Relaxed crystal structures

ZnF2 (I41/amd), relaxed in r2SCAN:
{"group": "I4_1/amd", "origin": 1, "cell": {"a": 3.961, "c": 9.771}, "sites": [["Zn", "4a", 0, 0, 0], ["F", "8e", 0, 0, 0.2106]]}

ZnF2 (I4/m), relaxed in r2SCAN:
{"group": "I4/m", "cell": {"a": 10.455, "c": 3.117}, "sites": [["Zn", "8h", 0.3499, 0.1672, 0], ["F", "8h", 0.1574, 0.2075, 0], ["F", "8h", 0.5412, 0.1591, 0]]}

KZn2F5 (Cmmm), relaxed in r2SCAN:
{"group": "Cmmm", "cell": {"a": 4.132, "b": 12.606, "c": 3.934}, "sites": [["K", "2c", 0.5, 0, 0.5], ["Zn", "4i", 0, 0.1605, 0], ["F", "2a", 0, 0, 0], ["F", "4j", 0, 0.1486, 0.5], ["F", "4i", 0, 0.3253, 0]]}

ZnF2 (C2/m), relaxed in r2SCAN:
{"group": "C2/m", "cell": {"a": 14.561, "b": 3.124, "c": 4.757, "beta": 95.05}, "sites": [["Zn", "2a", 0, 0, 0], ["Zn", "4i", 0.6593, 0, 0.5444], ["F", "4i", 0.0921, 0, 0.3399], ["F", "4i", 0.5683, 0, 0.8361], ["F", "4i", 0.2345, 0, 0.7156]]}

RbZnF3 (P63/mmc), relaxed in r2SCAN:
{"group": "P6_3/mmc", "cell": {"a": 5.958, "c": 5.232}, "sites": [["Rb", "2d", "1/3", "2/3", 0.75], ["Zn", "2a", 0, 0, 0], ["F", "6h", 0.1508, 0.3016, 0.25]]}
